Relaxed surfaces of Hf4CO (R-3m)

Miller indices refer to the conventional cell with roughly a = 3.2 Å, c = 31.3 Å. A slab's termination, or an adsorbate's site, needn't be the most stable one. Unless it was free, the lattice is the bulk crystal's, which may come from another functional.

A (0001) slab (4 C, 16 Hf and 4 O atoms), relaxed in r2SCAN+rVV10 with the first 14 atoms held:
24
Lattice="3.2348 0 0 0 5.6029 0 0 0 35.7368" pbc="T T F"
C 1.617 0.934 12.684
C 0 3.735 12.684
Hf 0 1.868 13.944
Hf 1.617 4.669 13.944
Hf 1.617 0.934 16.572
Hf 0 3.735 16.572
O 0 1.868 17.868
O 1.617 4.669 17.868
Hf 0 0 19.164
Hf 1.617 2.801 19.164
Hf 0 1.868 21.793
Hf 1.617 4.669 21.793
C 0 0 23.053
C 1.617 2.801 23.053
O 0 0.051 7.898
Hf 1.617 1.144 8.592
Hf 0 3.826 8.866
Hf 0 0.006 11.429
Hf 1.617 2.797 11.393
Hf 1.617 0.928 24.308
Hf 0 3.74 24.344
Hf 1.617 2.71 26.871
Hf 0 5.393 27.145
O 1.617 0.883 27.839

A (0001) slab (2 C, 8 Hf and 2 O atoms), relaxed in r2SCAN+rVV10 with the first 6 atoms held:
12
Lattice="3.2348 0 0 -1.6174 2.8014 0 0 0 34.4408" pbc="T T F"
C 1.617 0.934 12.684
Hf 0 1.868 13.944
Hf 1.617 0.934 16.572
O 0 1.868 17.868
Hf 0 0 19.164
Hf 0 1.868 21.793
O 0 0 7.813
Hf 1.617 0.934 8.683
Hf 0 0 11.443
C 0 0 23.028
Hf 1.617 0.934 24.354
Hf 0 0 26.868
